Relaxed surfaces of Nb4N5 (I4/m)

Miller indices refer to the conventional cell with roughly a = 6.8 Å, c = 4.3 Å. A slab's termination, or an adsorbate's site, needn't be the most stable one. Unless it was free, the lattice is the bulk crystal's, which may come from another functional.

A (001) slab (20 N and 16 Nb atoms), relaxed in RPBE:
36
Lattice="6.9256 0 0 0 6.9256 0 0 0 21.2502" pbc="T T F"
N 3.463 3.463 7.17
N 4.756 0.677 7.31
N 0.677 2.169 7.31
N 6.249 4.756 7.31
N 2.169 6.249 7.31
Nb 2.625 1.391 7.504
Nb 5.535 2.625 7.504
Nb 1.391 4.301 7.504
Nb 4.301 5.535 7.504
Nb 4.976 0.693 9.493
N 2.818 1.331 9.535
Nb 0.693 1.95 9.493
N 5.595 2.818 9.535
N 1.331 4.107 9.535
Nb 6.233 4.976 9.493
N 4.107 5.595 9.535
Nb 1.95 6.233 9.493
N 0 0 9.553
N 4.794 0.644 11.715
N 0.644 2.132 11.715
N 3.463 3.463 11.697
N 6.281 4.794 11.715
N 2.132 6.281 11.715
Nb 2.77 1.513 11.757
Nb 5.412 2.77 11.757
Nb 1.513 4.155 11.757
Nb 4.155 5.412 11.757
Nb 4.854 0.838 13.746
Nb 0.838 2.072 13.746
Nb 6.088 4.854 13.746
Nb 2.072 6.088 13.746
N 2.786 1.294 13.94
N 5.632 2.786 13.94
N 1.294 4.14 13.94
N 4.14 5.632 13.94
N 0 0 14.08

A (001) slab with H added as an adsorbate (1 H, 20 N and 16 Nb atoms), relaxed in RPBE with the first 18 atoms held:
37
Lattice="6.9256 0 0 0 6.9256 0 0 0 21.2502" pbc="T T F"
N 3.463 3.463 5.92
N 4.756 0.677 6.06
N 0.677 2.169 6.06
N 6.249 4.756 6.06
N 2.169 6.249 6.06
Nb 2.625 1.391 6.254
Nb 5.535 2.625 6.254
Nb 1.391 4.301 6.254
Nb 4.301 5.535 6.254
Nb 4.976 0.693 8.243
Nb 0.693 1.95 8.243
Nb 6.233 4.976 8.243
Nb 1.95 6.233 8.243
N 0 0 8.303
N 2.818 1.331 8.285
N 5.595 2.818 8.285
N 1.331 4.107 8.285
N 4.107 5.595 8.285
N 3.463 3.463 10.424
N 4.795 0.64 10.469
Nb 2.765 1.512 10.494
N 0.64 2.13 10.469
Nb 5.414 2.765 10.494
Nb 1.511 4.16 10.494
N 6.285 4.795 10.469
Nb 4.16 5.414 10.495
N 2.13 6.285 10.469
Nb 4.765 0.863 12.503
Nb 0.863 2.161 12.503
Nb 6.062 4.765 12.504
Nb 2.16 6.062 12.504
N 2.777 1.306 12.709
N 5.619 2.777 12.709
N 1.307 4.148 12.71
N 4.148 5.619 12.709
N 6.925 -0.001 13.11
H 0 0.001 14.143

A (001) slab with H added as an adsorbate (1 H, 20 N and 16 Nb atoms), relaxed in RPBE with the first 18 atoms held:
37
Lattice="6.9256 0 0 0 6.9256 0 0 0 21.2502" pbc="T T F"
N 3.463 3.463 5.92
N 4.756 0.677 6.06
N 0.677 2.169 6.06
N 6.249 4.756 6.06
N 2.169 6.249 6.06
Nb 2.625 1.391 6.254
Nb 5.535 2.625 6.254
Nb 1.391 4.301 6.254
Nb 4.301 5.535 6.254
Nb 4.976 0.693 8.243
Nb 0.693 1.95 8.243
Nb 6.233 4.976 8.243
Nb 1.95 6.233 8.243
N 0 0 8.303
N 2.818 1.331 8.285
N 5.595 2.818 8.285
N 1.331 4.107 8.285
N 4.107 5.595 8.285
N 4.77 0.662 10.443
N 3.434 3.483 10.445
Nb 1.485 4.18 10.415
N 2.117 6.283 10.426
Nb 2.767 1.531 10.509
N 0.616 2.135 10.476
Nb 5.382 2.783 10.526
N 6.285 4.806 10.496
Nb 4.148 5.422 10.504
Nb 2.103 6.259 12.447
Nb 4.746 0.833 12.494
Nb 0.713 1.876 12.476
Nb 6.049 4.909 12.523
N 2.75 1.379 12.745
N 5.661 2.797 12.688
N 1.309 4.161 12.705
N 4.129 5.621 12.699
N 6.883 6.912 12.826
H 2.141 3.822 13.208
